Relaxed structures from a DFT study of CH2CHCCH adsorbed on Si-terminated IrSi(011) (axes b < a < c)

They can include metastable forms and reference structures, such as a clean host or a free molecule. Learned potentials proposed many of the starting structures, and made any amorphous part.

A slab (C4H4Ir48Si48), relaxed in rev-vdW-DF2 with the first 48 atoms held:
104
Lattice="13.176 0 0 -5.5698 11.9409 0 0 0 22.5" pbc="T T F"
Si 6.923 2.416 6
Si -0.296 2.818 6
Si 2.237 5.401 6
Si 8.194 5.803 6
Si -2.449 8.386 6
Si 3.507 8.788 6
Si 6.04 11.371 6
Si -1.179 11.774 6
Ir 0.398 0.6 6.788
Ir 4.62 2.107 6.788
Ir 8.888 3.585 6.788
Ir -0.066 5.092 6.788
Ir 4.201 6.571 6.788
Ir 8.423 8.078 6.788
Ir -0.485 9.556 6.788
Ir 3.737 11.063 6.788
Ir 6.696 0.194 7.05
Ir 10.963 1.672 7.05
Ir 2.009 3.179 7.05
Ir 6.277 4.657 7.05
Ir -2.677 6.164 7.05
Ir 1.59 7.643 7.05
Ir 5.812 9.15 7.05
Ir -3.096 10.628 7.05
Si 2.703 0.961 7.837
Si 8.66 1.364 7.837
Si 11.193 3.947 7.837
Si 3.973 4.349 7.837
Si 6.506 6.932 7.837
Si -0.713 7.334 7.837
Si 1.82 9.917 7.837
Si 7.777 10.319 7.837
Si 12.434 0.724 8.916
Si 5.215 1.126 8.916
Si 7.747 3.709 8.916
Si 0.528 4.111 8.916
Si 3.061 6.694 8.916
Si 9.018 7.096 8.916
Si -1.625 9.68 8.916
Si 4.331 10.082 8.916
Ir 10.131 0.415 9.704
Ir 1.222 1.894 9.704
Ir 5.444 3.401 9.704
Ir 9.712 4.879 9.704
Ir 0.758 6.386 9.704
Ir 5.025 7.864 9.704
Ir -3.929 9.371 9.704
Ir 0.339 10.849 9.704
Ir 7.519 1.496 9.917
Ir -1.377 2.964 9.905
Ir 2.837 4.48 9.908
Ir -1.859 7.461 9.893
Ir 2.415 8.932 9.91
Ir 6.635 10.464 9.905
Ir -2.261 11.924 9.894
Ir 7.12 5.998 9.975
Si 3.51 2.261 10.722
Si 9.502 2.633 10.718
Si -1.126 5.234 10.702
Si 4.806 5.63 10.742
Si 7.304 8.282 10.723
Si 2.625 11.209 10.715
Si -4.556 11.609 10.721
Si 0.102 8.614 10.773
Si 8.517 4.988 11.836
Si -3.323 8.464 11.808
Si 0.078 2.091 11.881
Si 6.099 2.425 11.884
Si 1.426 5.438 11.867
Si 3.892 8.049 11.879
Si -0.825 10.969 11.88
Si 5.217 11.364 11.874
Ir -2.644 6.148 12.446
Ir 6.788 0.177 12.545
Ir 10.944 1.777 12.533
Ir -3.125 10.777 12.522
Ir 2.123 3.219 12.558
Ir 6.236 4.755 12.596
Ir 1.553 7.759 12.572
Ir 5.98 9.159 12.565
Ir 4.155 1.271 12.758
Ir 8.339 2.789 12.783
Ir -0.517 4.311 12.787
Ir 3.659 5.824 12.795
Ir 8.013 7.164 12.759
Ir 3.274 10.225 12.762
Ir 7.437 11.774 12.756
Ir -1.101 8.727 12.885
Si 9.06 0.554 13.391
Si 1.817 0.988 13.409
Si 4.368 3.546 13.406
Si 10.351 3.944 13.385
Si 5.658 6.975 13.444
Si 0.93 9.909 13.443
Si 8.171 9.61 13.575
Si -0.149 6.496 13.661
C -2.602 7.218 14.201
C 9.17 7.502 14.604
C -1.36 7.377 14.809
H 8.797 6.625 15.166
C 8.775 8.843 15.212
H -3.575 9.387 15.693
H -1.209 7.897 15.762
H 7.94 8.718 15.917

A slab (C4H4Ir48Si48), relaxed in rev-vdW-DF2 with the first 48 atoms held:
104
Lattice="13.176 0 0 -5.5698 11.9409 0 0 0 22.5" pbc="T T F"
Si 6.923 2.416 6
Si -0.296 2.818 6
Si 2.237 5.401 6
Si 8.194 5.803 6
Si -2.449 8.386 6
Si 3.507 8.788 6
Si 6.04 11.371 6
Si -1.179 11.774 6
Ir 0.398 0.6 6.788
Ir 4.62 2.107 6.788
Ir 8.888 3.585 6.788
Ir -0.066 5.092 6.788
Ir 4.201 6.571 6.788
Ir 8.423 8.078 6.788
Ir -0.485 9.556 6.788
Ir 3.737 11.063 6.788
Ir 6.696 0.194 7.05
Ir 10.963 1.672 7.05
Ir 2.009 3.179 7.05
Ir 6.277 4.657 7.05
Ir -2.677 6.164 7.05
Ir 1.59 7.643 7.05
Ir 5.812 9.15 7.05
Ir -3.096 10.628 7.05
Si 2.703 0.961 7.837
Si 8.66 1.364 7.837
Si 11.193 3.947 7.837
Si 3.973 4.349 7.837
Si 6.506 6.932 7.837
Si -0.713 7.334 7.837
Si 1.82 9.917 7.837
Si 7.777 10.319 7.837
Si 12.434 0.724 8.916
Si 5.215 1.126 8.916
Si 7.747 3.709 8.916
Si 0.528 4.111 8.916
Si 3.061 6.694 8.916
Si 9.018 7.096 8.916
Si -1.625 9.68 8.916
Si 4.331 10.082 8.916
Ir 10.131 0.415 9.704
Ir 1.222 1.894 9.704
Ir 5.444 3.401 9.704
Ir 9.712 4.879 9.704
Ir 0.758 6.386 9.704
Ir 5.025 7.864 9.704
Ir -3.929 9.371 9.704
Ir 0.339 10.849 9.704
Ir 7.524 1.489 9.93
Ir -1.381 2.967 9.9
Ir 2.834 4.494 9.91
Ir 7.11 5.952 9.893
Ir -1.849 7.468 9.918
Ir 2.425 8.936 9.904
Ir 6.639 10.454 9.908
Ir 3.33 0.03 9.969
Si 3.483 2.317 10.738
Si -1.167 5.238 10.725
Si 4.814 5.642 10.739
Si 7.313 8.229 10.725
Si 0.14 8.601 10.726
Si 2.658 11.212 10.719
Si -4.565 11.612 10.721
Si 9.486 2.654 10.78
Si 6.095 2.483 11.757
Si -0.781 10.979 11.846
Si 0.119 2.108 11.884
Si 8.566 5.021 11.89
Si 1.449 5.405 11.902
Si 3.889 8.046 11.886
Si -3.253 8.396 11.88
Si 5.218 11.423 11.886
Ir 10.945 1.821 12.54
Ir 6.275 4.816 12.531
Ir -3.118 10.739 12.538
Ir 2.214 3.204 12.629
Ir -2.567 6.16 12.555
Ir 1.583 7.759 12.563
Ir 5.939 9.2 12.552
Ir 6.78 0.256 12.689
Ir 4.207 1.182 12.715
Ir -0.512 4.269 12.778
Ir 3.677 5.811 12.808
Ir 7.979 7.259 12.773
Ir -1.017 8.781 12.782
Ir 3.285 10.257 12.752
Ir 7.469 11.805 12.776
Ir 8.251 2.765 12.908
Si 1.858 1.001 13.437
Si 10.309 3.939 13.439
Si -0.299 6.54 13.394
Si 5.65 6.982 13.41
Si 8.191 9.546 13.382
Si 0.978 9.939 13.43
Si 4.472 3.579 13.546
Si 9.204 0.533 13.625
C 6.608 1.626 14.279
C 5.203 2.062 14.428
C 7.663 1.908 15.159
C 8.777 0.93 15.433
H 4.746 1.716 15.368
H 9.622 1.406 15.949
H 7.505 2.732 15.869
H 8.431 0.062 16.018

A slab (C4H4Ir48Si48), relaxed in rev-vdW-DF2 with the first 48 atoms held:
104
Lattice="13.176 0 0 -5.5698 11.9409 0 0 0 22.5" pbc="T T F"
Si 6.923 2.416 6
Si -0.296 2.818 6
Si 2.237 5.401 6
Si 8.194 5.803 6
Si -2.449 8.386 6
Si 3.507 8.788 6
Si 6.04 11.371 6
Si -1.179 11.774 6
Ir 0.398 0.6 6.788
Ir 4.62 2.107 6.788
Ir 8.888 3.585 6.788
Ir -0.066 5.092 6.788
Ir 4.201 6.571 6.788
Ir 8.423 8.078 6.788
Ir -0.485 9.556 6.788
Ir 3.737 11.063 6.788
Ir 6.696 0.194 7.05
Ir 10.963 1.672 7.05
Ir 2.009 3.179 7.05
Ir 6.277 4.657 7.05
Ir -2.677 6.164 7.05
Ir 1.59 7.643 7.05
Ir 5.812 9.15 7.05
Ir -3.096 10.628 7.05
Si 2.703 0.961 7.837
Si 8.66 1.364 7.837
Si 11.193 3.947 7.837
Si 3.973 4.349 7.837
Si 6.506 6.932 7.837
Si -0.713 7.334 7.837
Si 1.82 9.917 7.837
Si 7.777 10.319 7.837
Si 12.434 0.724 8.916
Si 5.215 1.126 8.916
Si 7.747 3.709 8.916
Si 0.528 4.111 8.916
Si 3.061 6.694 8.916
Si 9.018 7.096 8.916
Si -1.625 9.68 8.916
Si 4.331 10.082 8.916
Ir 10.131 0.415 9.704
Ir 1.222 1.894 9.704
Ir 5.444 3.401 9.704
Ir 9.712 4.879 9.704
Ir 0.758 6.386 9.704
Ir 5.025 7.864 9.704
Ir -3.929 9.371 9.704
Ir 0.339 10.849 9.704
Ir 7.523 1.509 9.914
Ir -1.376 2.971 9.912
Ir 2.832 4.501 9.905
Ir 7.111 5.954 9.9
Ir -1.846 7.475 9.919
Ir 2.422 8.928 9.915
Ir 6.639 10.453 9.91
Ir 3.319 0.017 9.956
Si 3.526 2.303 10.685
Si 9.511 2.647 10.714
Si -1.175 5.257 10.735
Si 4.823 5.628 10.735
Si 7.312 8.232 10.728
Si 2.647 11.214 10.685
Si -4.563 11.598 10.738
Si 0.153 8.587 10.76
Si -0.817 10.968 11.831
Si 0.081 2.089 11.88
Si 6.046 2.485 11.879
Si 8.573 5.089 11.878
Si 1.428 5.449 11.89
Si 3.861 8.046 11.903
Si -3.267 8.409 11.886
Si 5.218 11.39 11.877
Ir 6.804 0.244 12.442
Ir 2.187 3.175 12.49
Ir 10.945 1.797 12.558
Ir 6.264 4.788 12.552
Ir -2.543 6.203 12.591
Ir 1.567 7.777 12.645
Ir 5.918 9.18 12.551
Ir -3.135 10.737 12.574
Ir 8.329 2.826 12.744
Ir 3.23 10.243 12.737
Ir 4.181 1.152 12.809
Ir -0.504 4.275 12.771
Ir 3.653 5.774 12.774
Ir 7.961 7.264 12.781
Ir -1.032 8.8 12.779
Ir 7.454 11.795 12.787
Si 9.068 0.576 13.363
Si 1.831 1.01 13.424
Si 10.312 3.982 13.387
Si -0.296 6.554 13.435
Si 5.622 6.952 13.415
Si 8.17 9.54 13.402
Si 4.368 3.56 13.605
Si 0.881 10.023 13.6
C 0.715 11.672 14.54
C 5.281 0.783 14.555
H 1.522 11.816 15.276
C 4.557 3.047 15.44
C 5.228 1.724 15.552
H 3.501 2.992 15.789
H 5.053 3.806 16.067
H 5.728 1.489 16.503
